Relaxed structures from a DFT study of AlH2F adsorbed on Al-terminated RuAl(100)

They can include metastable forms and reference structures, such as a clean host or a free molecule. Learned potentials proposed many of the starting structures, and made any amorphous part.

A slab (Al49FH2Ru36), relaxed in rev-vdW-DF2 with the first 48 atoms held:
88
Lattice="10.7907 0 0 -4.1503 9.9606 0 0 0 25" pbc="T T F"
Al 0 0 6
Al 4.15 0.83 6
Al 8.3 1.66 6
Al 1.66 2.49 6
Al 5.81 3.32 6
Al -0.83 4.15 6
Al 3.32 4.98 6
Al 7.471 5.81 6
Al 0.83 6.64 6
Al 4.98 7.471 6
Al -1.66 8.3 6
Al 2.49 9.131 6
Ru 2.075 0.415 7.496
Ru 6.225 1.245 7.496
Ru -0.415 2.075 7.496
Ru 3.735 2.905 7.496
Ru 7.886 3.735 7.496
Ru 1.245 4.565 7.496
Ru 5.395 5.395 7.496
Ru -1.245 6.225 7.496
Ru 2.905 7.056 7.496
Ru 7.055 7.886 7.496
Ru 0.415 8.716 7.496
Ru 4.565 9.546 7.496
Al 0 0 8.993
Al 4.15 0.83 8.993
Al 8.3 1.66 8.993
Al 1.66 2.49 8.993
Al 5.81 3.32 8.993
Al -0.83 4.15 8.993
Al 3.32 4.98 8.993
Al 7.471 5.81 8.993
Al 0.83 6.64 8.993
Al 4.98 7.471 8.993
Al -1.66 8.3 8.993
Al 2.49 9.131 8.993
Ru 2.075 0.415 10.489
Ru 6.225 1.245 10.489
Ru -0.415 2.075 10.489
Ru 3.735 2.905 10.489
Ru 7.886 3.735 10.489
Ru 1.245 4.565 10.489
Ru 5.395 5.395 10.489
Ru -1.245 6.225 10.489
Ru 2.905 7.056 10.489
Ru 7.055 7.886 10.489
Ru 0.415 8.716 10.489
Ru 4.565 9.546 10.489
Al 4.143 0.824 11.965
Al 8.304 1.65 11.958
Al 1.659 2.481 11.964
Al 5.811 3.317 11.954
Al -0.829 4.158 11.96
Al 3.318 4.978 11.953
Al 7.466 5.844 11.987
Al 0.816 6.641 11.956
Al 5.012 7.48 11.986
Al -1.688 8.3 12.007
Al 2.498 9.137 11.96
Al 6.65 9.934 12.008
Ru 2.066 0.4 13.536
Ru 6.226 1.248 13.519
Ru -0.419 2.091 13.515
Ru 3.739 2.91 13.496
Ru 7.886 3.72 13.494
Ru 1.248 4.565 13.518
Ru 5.394 5.394 13.502
Ru -1.251 6.24 13.521
Ru 2.887 7.049 13.486
Ru 0.431 8.718 13.523
Ru 4.582 9.545 13.522
Ru 7.06 7.9 13.902
Al 4.14 0.844 14.77
Al 8.295 1.652 14.78
Al 1.675 2.483 14.774
Al 5.802 3.322 14.78
Al -0.83 4.166 14.775
Al 3.325 4.974 14.779
Al 7.486 5.696 14.803
Al 0.827 6.629 14.777
Al 4.854 7.436 14.801
Al 2.507 9.136 14.776
Al -0.028 0.171 14.941
Al -1.504 8.331 14.929
Al 7.094 8.126 16.489
H 6.687 9.816 16.682
F -1.887 8.289 16.773
H 6.436 7.353 17.724

A slab (Al49FH2Ru36), relaxed in rev-vdW-DF2 with the first 48 atoms held:
88
Lattice="10.7907 0 0 -4.1503 9.9606 0 0 0 25" pbc="T T F"
Al 0 0 6
Al 4.15 0.83 6
Al 8.3 1.66 6
Al 1.66 2.49 6
Al 5.81 3.32 6
Al -0.83 4.15 6
Al 3.32 4.98 6
Al 7.471 5.81 6
Al 0.83 6.64 6
Al 4.98 7.471 6
Al -1.66 8.3 6
Al 2.49 9.131 6
Ru 2.075 0.415 7.496
Ru 6.225 1.245 7.496
Ru -0.415 2.075 7.496
Ru 3.735 2.905 7.496
Ru 7.886 3.735 7.496
Ru 1.245 4.565 7.496
Ru 5.395 5.395 7.496
Ru -1.245 6.225 7.496
Ru 2.905 7.056 7.496
Ru 7.055 7.886 7.496
Ru 0.415 8.716 7.496
Ru 4.565 9.546 7.496
Al 0 0 8.993
Al 4.15 0.83 8.993
Al 8.3 1.66 8.993
Al 1.66 2.49 8.993
Al 5.81 3.32 8.993
Al -0.83 4.15 8.993
Al 3.32 4.98 8.993
Al 7.471 5.81 8.993
Al 0.83 6.64 8.993
Al 4.98 7.471 8.993
Al -1.66 8.3 8.993
Al 2.49 9.131 8.993
Ru 2.075 0.415 10.489
Ru 6.225 1.245 10.489
Ru -0.415 2.075 10.489
Ru 3.735 2.905 10.489
Ru 7.886 3.735 10.489
Ru 1.245 4.565 10.489
Ru 5.395 5.395 10.489
Ru -1.245 6.225 10.489
Ru 2.905 7.056 10.489
Ru 7.055 7.886 10.489
Ru 0.415 8.716 10.489
Ru 4.565 9.546 10.489
Al 4.141 0.826 11.965
Al 8.303 1.65 11.957
Al 1.66 2.48 11.965
Al 5.81 3.318 11.955
Al -0.829 4.16 11.96
Al 3.318 4.979 11.955
Al 7.467 5.842 11.986
Al 0.82 6.638 11.957
Al 5.011 7.479 11.986
Al -1.688 8.3 12.006
Al 2.499 9.136 11.96
Al -4.141 9.935 12.006
Ru 2.064 0.398 13.536
Ru 6.223 1.248 13.519
Ru -0.42 2.093 13.511
Ru 3.738 2.909 13.5
Ru 7.886 3.719 13.494
Ru 1.248 4.564 13.519
Ru 5.394 5.393 13.503
Ru -1.251 6.24 13.521
Ru 2.89 7.05 13.495
Ru 0.433 8.718 13.511
Ru 4.581 9.546 13.521
Ru 7.064 7.899 13.879
Al 4.137 0.839 14.773
Al 8.294 1.653 14.78
Al 1.673 2.481 14.773
Al 5.803 3.322 14.782
Al -0.831 4.167 14.774
Al 3.324 4.975 14.782
Al 7.486 5.697 14.801
Al 0.826 6.631 14.78
Al 4.87 7.441 14.801
Al 2.506 9.137 14.774
Al -0.037 0.171 14.932
Al -1.488 8.332 14.932
Al 7.228 8.145 16.432
H -1.859 8.354 16.688
H -4.025 9.798 16.688
F 6.594 7.195 17.669

A slab (Al49FH2Ru36), relaxed in rev-vdW-DF2 with the first 48 atoms held:
88
Lattice="10.7907 0 0 -4.1503 9.9606 0 0 0 25" pbc="T T F"
Al 0 0 6
Al 4.15 0.83 6
Al 8.3 1.66 6
Al 1.66 2.49 6
Al 5.81 3.32 6
Al -0.83 4.15 6
Al 3.32 4.98 6
Al 7.471 5.81 6
Al 0.83 6.64 6
Al 4.98 7.471 6
Al -1.66 8.3 6
Al 2.49 9.131 6
Ru 2.075 0.415 7.496
Ru 6.225 1.245 7.496
Ru -0.415 2.075 7.496
Ru 3.735 2.905 7.496
Ru 7.886 3.735 7.496
Ru 1.245 4.565 7.496
Ru 5.395 5.395 7.496
Ru -1.245 6.225 7.496
Ru 2.905 7.056 7.496
Ru 7.055 7.886 7.496
Ru 0.415 8.716 7.496
Ru 4.565 9.546 7.496
Al 0 0 8.993
Al 4.15 0.83 8.993
Al 8.3 1.66 8.993
Al 1.66 2.49 8.993
Al 5.81 3.32 8.993
Al -0.83 4.15 8.993
Al 3.32 4.98 8.993
Al 7.471 5.81 8.993
Al 0.83 6.64 8.993
Al 4.98 7.471 8.993
Al -1.66 8.3 8.993
Al 2.49 9.131 8.993
Ru 2.075 0.415 10.489
Ru 6.225 1.245 10.489
Ru -0.415 2.075 10.489
Ru 3.735 2.905 10.489
Ru 7.886 3.735 10.489
Ru 1.245 4.565 10.489
Ru 5.395 5.395 10.489
Ru -1.245 6.225 10.489
Ru 2.905 7.056 10.489
Ru 7.055 7.886 10.489
Ru 0.415 8.716 10.489
Ru 4.565 9.546 10.489
Al 0.001 0.004 11.961
Al 4.148 0.845 11.961
Al 8.308 1.659 11.959
Al 1.655 2.519 12.007
Al 5.792 3.317 11.96
Al -0.798 4.151 11.988
Al 3.292 4.974 12.006
Al 7.471 5.812 11.954
Al 0.842 6.611 11.989
Al 4.977 7.467 11.961
Al -1.66 8.3 11.954
Al 2.493 9.125 11.96
Ru 2.079 0.402 13.513
Ru 6.233 1.24 13.519
Ru -0.401 2.077 13.527
Ru 3.715 2.919 13.53
Ru 7.863 3.729 13.488
Ru 5.408 5.398 13.522
Ru -1.243 6.224 13.499
Ru 2.91 7.044 13.526
Ru 7.059 7.884 13.508
Ru 0.414 8.734 13.497
Ru 4.566 9.546 13.504
Ru 1.252 4.556 13.903
Al 4.157 0.853 14.774
Al 8.314 1.658 14.777
Al 5.793 3.304 14.77
Al -0.961 4.13 14.802
Al 7.479 5.816 14.777
Al 0.804 6.755 14.806
Al 4.987 7.484 14.776
Al -1.662 8.291 14.776
Al 2.5 9.12 14.78
Al 6.634 9.953 14.779
Al 1.695 2.322 14.94
Al 3.473 5.017 14.929
Al 1.375 4.357 16.489
H 1.647 2.641 16.682
F 3.107 4.905 16.773
H 0.465 4.819 17.719
